Relaxed structures: β-Al0.75Ga1.25O3/β-AlGaO3 on β-Al1.5Ga0.5O3(001)

Each layer is strained to the substrate's lattice, and an alloy is one ordered cell. In a superlattice, the layers' middles were held while the interfaces relaxed.

A superlattice of the two layers (Al18Ga22O60), relaxed in r2SCAN:
100
Lattice="11.919 0 0 0 2.942 0 4.9021 0 27.9549" pbc="T T T"
O 1.821 0 0.676
O 7.763 1.471 0.659
Ga 10.544 0 1.119
Ga 4.557 1.471 1.122
O 5.589 0 1.429
O 11.571 1.471 1.457
Al 7.399 0 1.777
Al 1.465 1.471 1.8
O 9.216 0 2.424
O 3.267 1.471 2.471
O 1.309 0 3.137
O 7.203 1.471 3.11
Al 3.103 0 3.81
Ga 9.072 1.471 3.827
O 4.904 0 4.167
O 10.945 1.471 4.204
Ga 11.976 0 4.517
Ga 5.94 1.471 4.483
O 2.723 1.471 4.937
O 8.655 0 5.004
O 12.37 0 6.302
O 6.347 1.471 6.266
Ga 3.15 1.471 6.722
Ga 9.156 0 6.761
O 4.179 0 7.036
O 10.19 1.471 7.066
Al 5.992 0 7.382
Al 12.001 1.471 7.422
O 7.813 0 8.041
O 1.876 1.471 8.091
O 5.801 1.471 8.72
O 11.834 0 8.753
Al 1.71 0 9.428
Ga 7.668 1.471 9.443
O 3.507 0 9.784
O 9.548 1.471 9.809
Ga 10.576 0 10.129
Ga 4.544 1.471 10.1
O 7.251 0 10.62
O 13.25 1.471 10.556
O 10.964 0 11.915
O 4.958 1.471 11.886
Ga 13.679 1.471 12.341
Ga 7.74 0 12.383
O 2.794 0 12.663
O 8.781 1.471 12.673
Al 4.611 0 13.005
Al 10.593 1.471 13.031
O 6.418 0 13.692
O 12.39 1.471 13.699
O 10.418 0 14.367
O 4.452 1.471 14.355
Al 12.225 0 15.039
Al 6.251 1.471 15.035
O 14.036 0 15.381
O 8.07 1.471 15.372
Ga 9.106 0 15.697
Ga 3.151 1.471 15.696
O 5.9 0 16.156
O 11.865 1.471 16.158
O 9.532 0 17.475
O 3.577 1.471 17.476
Ga 6.327 0 17.938
Ga 12.288 1.471 17.938
O 13.323 0 18.254
O 7.364 1.471 18.254
Al 15.137 0 18.596
Al 9.177 1.471 18.596
O 5.019 0 19.27
O 10.979 1.471 19.27
O 9.011 0 19.937
O 14.971 1.471 19.937
Al 10.813 0 20.61
Al 4.853 1.471 20.61
O 12.626 0 20.952
O 6.667 1.471 20.952
Ga 7.702 0 21.267
Ga 13.662 1.471 21.267
O 4.494 0 21.728
O 10.454 1.471 21.728
O 8.127 0 23.046
O 14.087 1.471 23.046
Ga 4.919 0 23.507
Ga 10.879 1.471 23.507
O 11.915 0 23.822
O 5.955 1.471 23.821
Al 13.729 0 24.167
Al 7.767 1.471 24.165
O 15.533 0 24.839
O 9.568 1.471 24.837
O 7.6 0 25.505
O 13.564 1.471 25.509
Al 9.401 0 26.179
Al 15.37 1.471 26.18
O 11.213 0 26.517
O 5.266 1.471 26.53
Ga 6.302 0 26.848
Ga 12.248 1.471 26.835
O 15.017 0 27.298
O 9.035 1.471 27.296
